Relaxed structures from a DFT study of a Si dangling bond (backed by two Si and one O) near the interface of HfO2/SiO2 on Si(001) (model 2)

They can include metastable forms and reference structures, such as a clean host or a free molecule. Learned potentials proposed many of the starting structures, and made any amorphous part.

A periodic cell (H3Hf33O130Si122, charge +1), relaxed in r2SCAN:
288
Lattice="10.8885 0 0 0 10.8885 0 -0.2638 -0.329 39.0348" pbc="T T T"
O 7.943 7.992 0.176
O 2.67 2.571 0.328
O 2.748 8.057 0.355
Si 9.016 9.187 0.528
Si 7.35 1.629 0.609
Si 1.61 6.849 0.586
Si 6.862 6.855 0.627
Si 1.533 1.464 0.68
Si 8.966 3.444 0.685
Si 3.746 3.716 0.767
Si 3.705 9.058 1.163
Si 10.755 8.019 1.712
Si 5.466 2.535 1.826
Si 10.757 2.551 1.941
Si 8.032 5.235 1.89
Si 8.096 10.767 2.019
Si 2.607 5.291 2.057
Si 5.463 7.98 2.141
Si 2.607 10.829 2.083
Si 9.452 6.642 3.196
Si 4.113 1.243 3.324
Si 1.196 3.94 3.345
Si 6.693 3.921 3.307
Si 1.192 9.31 3.265
Si 9.518 1.155 3.373
Si 3.989 6.607 3.416
Si 6.726 9.47 3.423
Si 2.658 2.589 4.644
Si 8.12 8.009 4.639
Si 8.097 2.56 4.651
Si 5.373 5.25 4.731
Si 10.753 5.318 4.677
Si 2.597 8.011 4.676
Si 10.839 10.694 4.728
Si 5.343 10.767 4.773
Si 1.327 1.2 6.027
Si 9.42 3.933 6.038
Si 1.252 6.649 6.042
Si 6.744 6.655 6.024
Si 6.743 1.238 6.067
Si 3.982 3.924 6.076
Si 9.451 9.345 6.064
Si 3.957 9.372 6.058
Si 5.378 2.584 7.427
Si 10.821 2.564 7.364
Si 2.62 5.304 7.411
Si 8.074 5.294 7.406
Si 5.349 7.998 7.381
Si 10.808 7.997 7.427
Si 2.631 10.736 7.431
Si 8.083 10.734 7.405
Si 9.455 1.218 8.747
Si 6.713 9.353 8.747
Si 4.016 1.204 8.758
Si 1.268 3.928 8.754
Si 6.727 3.958 8.797
Si 9.435 6.641 8.771
Si 3.989 6.66 8.78
Si 1.266 9.368 8.788
Si 2.658 2.579 10.089
Si 8.135 2.606 10.131
Si 10.78 5.272 10.12
Si 8.072 7.999 10.123
Si 5.363 10.717 10.101
Si 10.755 10.707 10.118
Si 5.35 5.308 10.15
Si 2.637 8.027 10.161
Si 1.263 1.204 11.375
Si 6.76 1.193 11.4
Si 4.008 3.917 11.493
Si 1.225 6.641 11.47
Si 6.726 6.66 11.515
Si 4.019 9.395 11.519
Si 9.394 9.354 11.522
Si 9.469 3.961 11.573
Si 2.585 -0.095 12.775
Si 0.017 2.537 12.819
Si 5.437 2.516 12.773
Si 2.598 5.29 12.802
Si 8.045 5.313 12.942
Si 10.737 7.962 12.876
Si 5.417 8.057 12.888
Si 8.031 10.761 12.852
Si 9.488 1.204 14.129
Si 3.963 1.274 14.107
Si 3.997 6.645 14.11
Si 1.258 9.381 14.107
Si 1.365 3.869 14.243
Si 6.718 3.832 14.254
Si 6.662 9.506 14.339
Si 9.34 6.71 14.379
Si 4.952 4.919 15.337
Si 3.382 3.139 15.448
Si 10.533 4.945 15.398
Si 2.799 8.188 15.387
Si 10.649 10.56 15.455
Si 8.366 2.675 15.557
Si 4.869 10.565 15.564
Si 8.276 8.485 15.716
O 9.413 3.876 15.915
O 3.868 9.313 15.914
O 9.529 9.491 16.025
H 0.415 0.311 16.628
O 0.455 5.344 16.727
O 2.067 7.49 16.655
H 5.259 5.272 16.752
O 8.032 1.899 16.946
O 5.038 0.427 17.005
O 3.783 2.735 17.012
O 7.551 8.338 17.19
Si 1.179 6.491 17.55
Si 4.635 1.708 17.936
O -0.003 7.354 18.222
Si 7.593 1.472 18.457
O 7.54 10.724 18.511
O 6.074 2.092 18.614
O 2.137 5.654 18.555
Si 7.569 9.113 18.63
O 3.872 7.477 19.104
O 3.575 1.513 19.171
O 8.899 8.642 19.425
O 4.195 9.999 19.434
O 6.327 8.529 19.521
O 8.643 2.043 19.552
Si 10.335 7.912 19.626
Si 3.069 6.214 19.737
Si 4.755 8.568 19.908
Si 3.63 0.353 20.27
O 4.187 5.197 20.262
O 0.578 8.784 20.308
O 10.458 3.826 20.576
O 9.945 6.61 20.581
Si 9.642 2.418 20.816
O 6.792 5.809 20.793
O 2.017 6.584 20.941
O 2.216 -0.108 20.964
O 10.725 1.17 21.003
Si 5.42 5.133 21.307
O 4.563 0.721 21.521
O 4.257 8.393 21.46
O 5.564 3.58 21.69
Hf 8.26 6.713 21.741
O 6.971 10.488 21.721
Hf 0.249 5.258 21.84
Hf 1.945 8.531 21.755
Si 1.004 0.563 21.935
O 8.765 2.468 22.189
O 9.111 8.659 22.23
Si 5.692 0.246 22.534
O 6.829 7.984 22.663
Si 7.714 9.385 22.667
O 0.661 10.037 22.707
O 9.208 5.453 22.849
O 5.081 5.783 22.815
O 1.662 1.599 22.938
O 0.565 7.384 22.997
O 0.006 3.72 23.067
O 2.042 5.045 23.145
O 6.1 1.514 23.471
Hf 5.41 3.535 23.629
Hf 4.923 7.737 23.642
O 2.919 8.22 23.559
O 5.403 10.012 23.704
Hf 9.123 3.348 23.93
Hf 1.631 3.211 24.134
Hf 10.36 8.893 24.056
O 8.168 10.097 24.051
O 3.688 2.791 24.318
O 7.202 4.005 24.284
Hf 1.953 6.584 24.491
O 8.941 7.75 24.998
Hf 6.7 0.384 25.231
O -0.118 2.431 25.218
O 3.816 6.545 25.187
O 8.272 1.872 25.273
O 6.148 7.507 25.3
O 0.639 5.242 25.358
O 0.091 10.279 25.432
O 0.651 7.85 25.643
O 5.216 4.345 25.869
O 9.098 4.491 25.933
Hf 9.961 6.353 26.13
O 5.84 1.93 26.165
O 2.06 3.366 26.153
Hf 9.812 0.847 26.286
Hf 3.918 2.689 26.425
Hf 7.176 3.59 26.403
Hf 7.481 8.552 26.481
O 5.727 10.014 26.451
O 8.226 10.475 26.539
Hf 5.162 6.261 26.756
Hf 0.231 3.724 27.028
O 3.31 0.892 27.196
Hf 1.219 9.456 27.165
O 3.097 8.726 27.284
O 6.847 5.226 27.537
O 8.944 7.54 27.504
O 9.726 2.339 27.684
O 0.05 0.059 27.894
O -0.159 5.572 27.875
O 6.228 7.753 27.864
Hf 4.514 10.073 28.137
O 3.814 6.112 28.244
O 7.245 2.791 28.312
O 3.856 3.387 28.336
O 1.113 2.701 28.52
O 0.75 8.062 28.509
Hf 2.831 1.73 29.144
O 6.464 10.071 29.099
Hf 2.727 7.622 29.241
O 2.354 10.214 29.182
Hf 9.925 7.122 29.299
O 4.633 0.827 29.376
Hf 10.477 1.383 29.439
Hf 7.163 4.485 29.526
O 8.602 0.723 29.621
Hf 6.604 1.26 29.56
O 8.876 5.43 29.746
O 4.418 8.573 29.667
Hf 6.369 8.079 29.91
Hf 4.102 4.67 29.995
O 5.897 5.99 30
O 8.512 8.381 30.099
O 5.66 3.165 30.269
O 1.421 1.242 30.508
O 2.69 5.961 30.511
O 2.896 3.177 30.814
O 10.484 10.414 30.791
O 10.459 2.853 31.03
O -0.172 6.443 31.014
O 1.857 8.207 31.054
Hf 1.619 10.176 31.164
Hf 8.507 10.272 31.218
O 7.839 3.81 31.386
O 7.009 1.094 31.501
Hf 9.686 4.717 31.573
O 6.742 9.188 31.68
Hf 1.355 2.708 32.01
O 3.363 10.413 32.046
O 4.922 4.695 32.151
Hf 1.551 6.52 32.233
Hf 6.146 2.847 32.317
O 0.794 4.577 32.489
O 5.38 7.385 32.577
O 1.099 0.722 32.905
O 4.713 1.593 32.934
Si 4.73 5.979 33.149
Si 6.16 8.71 33.123
O 8.845 10.323 33.203
Si 4.179 0.124 33.291
O 9.002 5.398 33.289
O 3.169 6.238 33.371
O 0.575 7.613 33.575
O 5.262 9.89 33.767
O 6.603 3.325 34.18
O 7.384 8.409 34.156
Si 1.649 0.905 34.411
O 1.58 2.604 34.384
O 5.597 5.756 34.491
O 3.129 0.321 34.563
Si 8.534 9.518 34.565
Si 9.243 5.158 34.851
O 10.181 3.817 35.013
Si 0.031 7.653 35.072
Si 6.413 4.547 35.187
O 9.894 8.901 35.223
Si 0.797 3.563 35.511
O 10.058 6.362 35.533
O 0.723 0.39 35.626
O 7.879 5.007 35.7
O 1.642 4.894 35.752
O 7.886 10.392 35.799
O 1.336 7.563 36.087
O 5.504 4.253 36.504
Si 1.935 6.182 36.697
O 0.727 2.665 36.864
O 3.551 6.204 36.913
Si 0.208 1.131 36.972
O 9.498 1.096 37.101
Si 8.332 -0.022 37.263
Si 4.678 5.191 37.509
O 7.1 0.663 38.103
O 1.167 5.911 38.128
O 8.982 9.651 38.157
O 0.832 0.45 38.305
H 9.086 3.514 38.342
O 5.734 6.074 38.375
O 3.911 4.141 38.452

A periodic cell (H3Hf33O130Si122, charge +1), relaxed in HSE06:
288
Lattice="10.8885 0 0 0 10.8885 0 -0.2638 -0.329 39.0348" pbc="T T T"
O 7.95 7.985 0.209
O 2.683 2.571 0.36
O 2.742 8.06 0.403
Si 7.359 1.624 0.642
Si 1.606 6.851 0.628
Si 6.866 6.851 0.644
Si 9.017 9.181 0.555
Si 1.546 1.465 0.696
Si 8.969 3.437 0.724
Si 3.757 3.715 0.798
Si 3.696 9.046 1.22
Si 10.753 8.018 1.745
Si 5.473 2.529 1.853
Si 8.032 5.232 1.915
Si 10.765 2.543 1.963
Si 8.1 10.76 2.045
Si 2.611 5.287 2.083
Si 2.605 10.834 2.112
Si 5.471 7.968 2.167
Si 9.453 6.636 3.218
Si 4.12 1.239 3.346
Si 6.696 3.917 3.328
Si 1.193 9.311 3.289
Si 9.526 1.147 3.392
Si 1.2 3.933 3.365
Si 3.996 6.6 3.439
Si 6.729 9.463 3.445
Si 2.663 2.584 4.66
Si 8.103 2.553 4.663
Si 10.755 5.31 4.691
Si 2.601 8.007 4.689
Si 8.123 8.002 4.655
Si 10.841 10.687 4.749
Si 5.376 5.242 4.75
Si 5.346 10.76 4.79
Si 1.333 1.194 6.037
Si 9.424 3.925 6.049
Si 6.748 6.647 6.036
Si 6.749 1.232 6.075
Si 3.986 3.916 6.09
Si 1.256 6.642 6.051
Si 9.454 9.338 6.077
Si 3.96 9.364 6.07
Si 5.383 2.574 7.434
Si 10.826 2.556 7.369
Si 2.623 5.297 7.416
Si 8.078 5.286 7.412
Si 5.353 7.989 7.387
Si 10.812 7.989 7.433
Si 2.634 10.728 7.439
Si 8.086 10.726 7.411
Si 9.46 1.209 8.746
Si 6.716 9.345 8.748
Si 4.022 1.194 8.76
Si 1.272 3.919 8.755
Si 6.732 3.948 8.799
Si 9.439 6.631 8.773
Si 3.992 6.651 8.78
Si 1.27 9.359 8.79
Si 2.664 2.571 10.086
Si 8.142 2.597 10.127
Si 5.352 5.297 10.146
Si 10.784 5.262 10.116
Si 8.075 7.991 10.119
Si 5.367 10.706 10.098
Si 10.757 10.698 10.114
Si 2.641 8.017 10.158
Si 1.266 1.195 11.366
Si 6.767 1.182 11.388
Si 4.014 3.907 11.488
Si 1.229 6.63 11.461
Si 6.728 6.648 11.504
Si 9.397 9.346 11.514
Si 4.023 9.384 11.511
Si 9.475 3.951 11.567
Si 2.587 -0.106 12.758
Si 0.024 2.526 12.809
Si 5.445 2.505 12.759
Si 2.601 5.278 12.79
Si 8.035 10.752 12.841
Si 8.048 5.303 12.926
Si 5.42 8.043 12.874
Si 10.74 7.951 12.859
Si 9.492 1.194 14.115
Si 3.97 1.26 14.082
Si 4 6.632 14.094
Si 1.262 9.37 14.087
Si 6.727 3.82 14.236
Si 1.372 3.857 14.23
Si 6.664 9.491 14.318
Si 9.342 6.7 14.355
Si 4.956 4.9 15.309
Si 3.389 3.122 15.419
Si 10.537 4.94 15.376
Si 2.801 8.177 15.367
Si 10.653 10.547 15.432
Si 8.376 2.67 15.541
Si 4.873 10.55 15.534
Si 8.28 8.472 15.692
O 9.416 3.875 15.889
O 3.872 9.302 15.879
O 9.535 9.472 15.987
H 0.415 0.291 16.61
O 2.068 7.485 16.636
H 5.261 5.253 16.723
O 0.452 5.351 16.703
O 8.048 1.9 16.932
O 5.047 0.411 16.973
O 3.791 2.714 16.98
O 7.561 8.334 17.168
Si 1.182 6.487 17.529
Si 4.643 1.689 17.903
O 0.005 7.349 18.209
Si 7.604 1.464 18.436
O 2.136 5.642 18.529
O 7.564 10.716 18.488
O 6.081 2.072 18.581
Si 7.57 9.106 18.606
O 3.585 1.492 19.137
O 3.892 7.435 19.07
O 8.886 8.612 19.414
O 4.145 9.966 19.388
O 8.645 2.031 19.538
O 6.313 8.545 19.488
Si 10.332 7.901 19.608
Si 3.07 6.192 19.712
Si 4.74 8.552 19.868
Si 3.621 0.331 20.233
O 4.175 5.171 20.252
O 0.564 8.777 20.296
O 10.458 3.806 20.565
O 9.944 6.602 20.564
Si 9.642 2.402 20.804
O 6.776 5.8 20.774
O 2.211 -0.112 20.943
O 2.015 6.574 20.907
O 10.725 1.157 20.993
Si 5.412 5.115 21.29
O 4.234 8.381 21.416
O 4.572 0.68 21.473
O 5.566 3.567 21.676
Hf 8.251 6.707 21.708
Hf 1.946 8.514 21.725
O 6.974 10.474 21.741
Hf 0.236 5.241 21.825
Si 1.005 0.55 21.919
O 8.767 2.448 22.174
O 9.085 8.654 22.253
Si 5.67 0.217 22.521
O 6.806 7.953 22.639
Si 7.675 9.354 22.69
O 0.668 10.023 22.691
O 9.196 5.443 22.807
O 5.072 5.756 22.799
O 1.655 1.585 22.926
O 0.565 7.367 22.977
O -0.009 3.713 23.062
O 2.02 5.028 23.13
O 6.051 1.487 23.465
O 2.911 8.186 23.523
Hf 5.402 3.537 23.612
Hf 4.912 7.725 23.631
O 5.362 9.975 23.67
Hf 9.111 3.33 23.917
Hf 10.372 8.863 24.035
Hf 1.611 3.193 24.122
O 8.076 10.029 24.104
O 3.677 2.818 24.316
O 7.194 3.985 24.272
Hf 1.952 6.566 24.472
O 8.95 7.723 24.974
Hf 6.676 0.397 25.232
O -0.135 2.417 25.206
O 3.81 6.554 25.183
O 8.262 1.861 25.263
O 6.137 7.515 25.284
O 0.641 5.231 25.361
O 0.054 10.25 25.428
O 0.649 7.829 25.613
O 5.217 4.376 25.856
O 9.089 4.483 25.908
O 5.824 1.965 26.14
O 2.04 3.34 26.142
Hf 9.964 6.341 26.123
Hf 9.802 0.836 26.287
Hf 3.921 2.752 26.412
Hf 7.17 3.601 26.394
Hf 7.509 8.564 26.424
O 5.706 10.042 26.447
O 8.208 10.493 26.55
Hf 5.165 6.295 26.761
Hf 0.216 3.71 27.018
O 3.087 8.798 27.233
Hf 1.187 9.42 27.161
O 3.341 0.982 27.264
O 6.835 5.229 27.534
O 8.968 7.562 27.476
O 9.73 2.323 27.681
O 6.283 7.772 27.828
O 0.063 0.058 27.885
O 10.685 5.541 27.865
Hf 4.484 10.132 28.129
O 7.231 2.799 28.307
O 3.869 3.508 28.322
O 3.826 6.209 28.26
O 1.106 2.725 28.529
O 0.742 7.999 28.477
O 6.461 10.125 29.078
Hf 2.892 1.9 29.167
O 2.315 10.034 29.209
Hf 9.919 7.111 29.291
Hf 2.717 7.729 29.277
O 4.603 0.844 29.433
Hf 10.51 1.38 29.442
Hf 7.161 4.494 29.52
Hf 6.599 1.274 29.573
O 4.461 8.618 29.635
O 8.61 0.767 29.66
O 8.865 5.44 29.763
Hf 6.408 8.137 29.854
Hf 4.128 4.794 30.006
O 5.929 6.037 29.992
O 8.547 8.429 30.074
O 5.644 3.208 30.267
O 1.501 1.255 30.487
O 2.717 6.053 30.538
O 2.892 3.286 30.805
O 10.499 10.484 30.814
O 10.491 2.853 31.031
O -0.171 6.426 31.008
O 1.802 8.229 31.101
Hf 1.63 10.197 31.183
Hf 8.521 10.306 31.241
O 7.838 3.802 31.374
O 6.987 1.11 31.513
Hf 9.687 4.709 31.577
O 6.774 9.167 31.678
Hf 1.377 2.733 32.008
O 4.944 4.761 32.148
O 3.363 10.39 32.086
Hf 6.13 2.878 32.312
Hf 1.539 6.527 32.253
O 0.787 4.579 32.498
O 5.331 7.444 32.656
O 1.134 0.771 32.918
O 4.66 1.64 32.885
Si 6.165 8.75 33.131
Si 4.718 6.014 33.18
O 8.847 10.341 33.226
Si 4.185 0.163 33.289
O 9.005 5.366 33.302
O 3.151 6.22 33.393
O 0.561 7.592 33.608
O 5.317 9.978 33.752
O 6.556 3.324 34.188
O 7.379 8.439 34.172
Si 1.676 0.942 34.428
O 1.592 2.632 34.415
O 5.586 5.761 34.514
O 3.157 0.363 34.577
Si 8.533 9.534 34.585
Si 9.234 5.146 34.866
O 10.184 3.82 35.046
Si 0.012 7.645 35.099
Si 6.391 4.544 35.2
O 9.889 8.903 35.236
Si 0.797 3.57 35.545
O 0.751 0.407 35.635
O 10.024 6.363 35.551
O 7.866 4.981 35.702
O 1.629 4.902 35.8
O 7.896 10.398 35.829
O 1.311 7.558 36.121
O 5.488 4.262 36.521
Si 1.922 6.188 36.739
O 0.728 2.665 36.889
Si 0.228 1.128 36.987
O 3.536 6.207 36.959
O 9.521 1.077 37.126
Si 8.345 -0.025 37.293
Si 4.676 5.198 37.536
O 7.12 0.667 38.136
O 1.158 5.925 38.17
O 8.982 9.646 38.187
O 0.859 0.452 38.319
H 9.083 3.502 38.379
O 5.739 6.081 38.391
O 3.937 4.144 38.494

A periodic cell (H3Hf33O130Si122, net moment 1 μB), relaxed in HSE06:
288
Lattice="10.8885 0 0 0 10.8885 0 -0.2638 -0.329 39.0348" pbc="T T T"
O 7.955 7.976 0.214
O 2.736 8.076 0.316
O 2.665 2.58 0.373
Si 1.642 6.896 0.624
Si 9.016 9.172 0.572
Si 1.573 1.429 0.743
Si 7.352 1.625 0.659
Si 8.964 3.434 0.749
Si 6.838 6.877 0.686
Si 3.745 3.713 0.815
Si 3.844 9.195 0.79
Si 10.766 8.023 1.754
Si 5.46 2.52 1.867
Si 8.019 5.236 1.924
Si 10.767 2.527 1.972
Si 2.613 5.308 2.084
Si 5.373 8.022 2.1
Si 2.656 10.738 2.061
Si 8.087 10.754 2.054
Si 9.454 6.634 3.213
Si 4.09 1.206 3.323
Si 6.688 3.913 3.334
Si 1.206 9.338 3.276
Si 9.514 1.143 3.398
Si 1.2 3.937 3.354
Si 4.018 6.622 3.417
Si 6.695 9.433 3.412
Si 2.657 2.571 4.641
Si 8.106 7.999 4.637
Si 8.092 2.549 4.665
Si 5.357 5.242 4.74
Si 10.754 5.309 4.686
Si 2.599 8.009 4.664
Si 10.83 10.672 4.74
Si 5.341 10.751 4.77
Si 1.32 1.188 6.022
Si 9.421 3.922 6.043
Si 1.26 6.646 6.036
Si 6.74 6.639 6.023
Si 6.737 1.22 6.067
Si 3.979 3.905 6.077
Si 9.438 9.333 6.066
Si 3.954 9.358 6.055
Si 5.374 2.565 7.425
Si 10.822 2.55 7.361
Si 2.617 5.29 7.403
Si 8.071 5.283 7.403
Si 5.347 7.985 7.374
Si 10.804 7.984 7.418
Si 2.628 10.724 7.423
Si 8.075 10.719 7.405
Si 9.453 1.203 8.736
Si 1.267 3.915 8.746
Si 6.707 9.338 8.741
Si 4.013 1.187 8.752
Si 6.726 3.941 8.788
Si 3.987 6.644 8.768
Si 9.435 6.627 8.763
Si 1.263 9.355 8.777
Si 2.658 2.565 10.079
Si 8.135 2.591 10.118
Si 5.347 5.291 10.136
Si 10.778 5.257 10.108
Si 2.634 8.011 10.146
Si 8.071 7.986 10.11
Si 5.358 10.699 10.092
Si 10.752 10.694 10.105
Si 1.261 1.19 11.36
Si 6.76 1.176 11.381
Si 4.009 3.901 11.481
Si 1.224 6.625 11.453
Si 6.724 6.642 11.495
Si 9.393 9.341 11.506
Si 4.016 9.377 11.505
Si 9.47 3.945 11.559
Si 0.018 2.522 12.804
Si 5.441 2.499 12.753
Si 2.597 5.274 12.783
Si 8.03 10.747 12.833
Si 2.582 10.776 12.753
Si 8.043 5.297 12.919
Si 10.736 7.946 12.851
Si 5.416 8.037 12.866
Si 9.488 1.188 14.11
Si 3.966 1.254 14.078
Si 3.997 6.627 14.087
Si 1.256 9.363 14.084
Si 6.723 3.814 14.23
Si 1.367 3.855 14.226
Si 9.338 6.695 14.35
Si 6.66 9.485 14.312
Si 4.952 4.894 15.303
Si 3.384 3.116 15.412
Si 10.533 4.936 15.373
Si 2.801 8.173 15.358
Si 10.647 10.541 15.427
Si 8.375 2.666 15.535
Si 4.87 10.543 15.528
Si 8.277 8.466 15.685
O 9.416 3.868 15.894
O 3.867 9.298 15.885
O 9.528 9.471 15.995
H 0.407 0.284 16.608
O 2.077 7.476 16.637
H 5.254 5.243 16.72
O 0.437 5.351 16.711
O 8.051 1.899 16.936
O 5.049 0.401 16.975
O 3.789 2.708 16.98
O 7.562 8.328 17.171
Si 1.182 6.485 17.522
Si 4.643 1.682 17.894
O 0.016 7.36 18.211
Si 7.605 1.461 18.433
O 2.128 5.64 18.535
O 7.571 10.713 18.499
O 6.08 2.063 18.584
Si 7.572 9.102 18.603
O 3.588 1.488 19.138
O 3.897 7.426 19.076
O 8.879 8.599 19.426
O 4.137 9.957 19.395
O 8.641 2.03 19.546
O 6.314 8.546 19.494
Si 10.336 7.903 19.606
Si 3.066 6.188 19.713
Si 4.742 8.547 19.872
Si 3.623 0.33 20.233
O 4.165 5.165 20.264
O 0.56 8.782 20.306
O 10.46 3.8 20.576
O 9.953 6.601 20.562
Si 9.64 2.397 20.806
O 6.769 5.801 20.776
O 2.014 6.577 20.912
O 2.214 -0.109 20.951
O 10.724 1.153 20.998
Si 5.407 5.114 21.296
O 4.237 8.376 21.421
O 4.576 0.676 21.474
O 5.565 3.567 21.685
Hf 8.25 6.715 21.692
Hf 1.948 8.515 21.727
Hf 0.234 5.244 21.826
O 6.979 10.477 21.755
Si 1.006 0.551 21.924
O 8.771 2.444 22.183
O 9.087 8.659 22.265
Si 5.669 0.216 22.527
O 6.807 7.952 22.64
Si 7.675 9.353 22.701
O 0.672 10.026 22.701
O 9.188 5.451 22.796
O 5.07 5.754 22.807
O 1.649 1.593 22.93
O 0.567 7.367 22.982
O -0.014 3.728 23.079
O 2.022 5.029 23.135
O 6.046 1.487 23.473
O 2.911 8.188 23.526
Hf 5.399 3.541 23.621
Hf 4.913 7.728 23.635
O 5.355 9.973 23.673
Hf 9.108 3.329 23.924
Hf 10.378 8.861 24.043
Hf 1.608 3.199 24.131
O 8.064 10.022 24.121
O 3.674 2.823 24.325
O 7.193 3.986 24.277
Hf 1.955 6.567 24.476
O 8.955 7.723 24.981
Hf 6.673 0.4 25.242
O -0.135 2.418 25.214
O 3.813 6.56 25.188
O 8.263 1.862 25.271
O 6.139 7.522 25.287
O 0.648 5.232 25.37
O 0.052 10.25 25.438
O 0.653 7.83 25.617
O 5.217 4.383 25.863
O 9.091 4.488 25.911
O 5.823 1.973 26.145
Hf 9.971 6.344 26.133
O 2.038 3.339 26.15
Hf 9.803 0.839 26.299
Hf 3.921 2.758 26.424
Hf 7.17 3.608 26.401
Hf 7.514 8.568 26.428
O 5.703 10.049 26.453
O 8.207 10.498 26.561
Hf 5.169 6.303 26.769
Hf 0.218 3.711 27.03
O 3.09 8.806 27.235
Hf 1.192 9.426 27.175
O 3.344 0.989 27.275
O 6.839 5.236 27.537
O 8.973 7.567 27.481
O 9.733 2.327 27.69
O 6.289 7.779 27.833
O 0.067 0.065 27.893
O 10.687 5.541 27.873
Hf 4.484 10.138 28.141
O 7.232 2.804 28.309
O 3.869 3.516 28.33
O 3.83 6.218 28.264
O 1.109 2.729 28.541
O 0.744 8 28.481
O 6.459 10.132 29.082
Hf 2.896 1.909 29.184
O 2.314 10.034 29.215
Hf 9.919 7.118 29.304
Hf 2.718 7.734 29.287
O 4.606 0.849 29.443
Hf 10.513 1.383 29.459
Hf 7.164 4.498 29.528
Hf 6.604 1.28 29.582
O 4.464 8.622 29.64
O 8.614 0.773 29.664
O 8.867 5.447 29.768
Hf 6.413 8.145 29.865
Hf 4.131 4.8 30.02
O 5.934 6.043 29.994
O 8.548 8.434 30.079
O 5.648 3.21 30.269
O 1.508 1.258 30.5
O 2.717 6.058 30.538
O 2.896 3.29 30.818
O 10.501 10.493 30.819
O 10.494 2.848 31.049
O -0.167 6.432 31.013
O 1.804 8.234 31.108
Hf 1.631 10.203 31.203
Hf 8.522 10.32 31.264
O 7.845 3.8 31.37
O 6.999 1.112 31.52
Hf 9.694 4.713 31.585
O 6.78 9.179 31.681
Hf 1.381 2.733 32.032
O 4.952 4.768 32.145
O 3.372 10.391 32.087
Hf 6.134 2.885 32.323
Hf 1.543 6.533 32.269
O 0.793 4.585 32.495
O 5.348 7.45 32.647
O 1.141 0.764 32.928
O 4.667 1.641 32.874
Si 6.177 8.755 33.139
Si 4.735 6.022 33.182
O 8.85 10.349 33.237
Si 4.191 0.167 33.293
O 9.006 5.366 33.299
O 3.167 6.231 33.382
O 0.571 7.595 33.617
O 5.324 9.982 33.752
O 6.552 3.332 34.19
O 7.393 8.444 34.171
Si 1.68 0.944 34.446
O 1.591 2.636 34.407
O 5.607 5.769 34.506
O 3.167 0.375 34.575
Si 8.542 9.541 34.607
Si 9.238 5.146 34.868
O 10.191 3.822 35.031
Si 0.025 7.646 35.115
Si 6.391 4.547 35.215
O 9.905 8.909 35.233
O 10.02 6.37 35.542
Si 0.8 3.576 35.554
O 0.766 0.41 35.651
O 7.871 4.975 35.699
O 1.625 4.912 35.795
O 7.9 10.398 35.841
O 1.318 7.549 36.129
O 5.48 4.264 36.517
Si 1.925 6.181 36.771
O 0.731 2.667 36.886
Si 0.237 1.127 37.015
O 3.542 6.188 36.96
O 9.529 1.07 37.115
Si 8.348 -0.024 37.316
Si 4.682 5.191 37.565
O 7.127 0.68 38.139
O 1.148 5.904 38.181
O 8.982 9.641 38.196
O 0.863 0.458 38.337
H 9.073 3.49 38.398
O 5.758 6.061 38.401
O 3.941 4.122 38.496
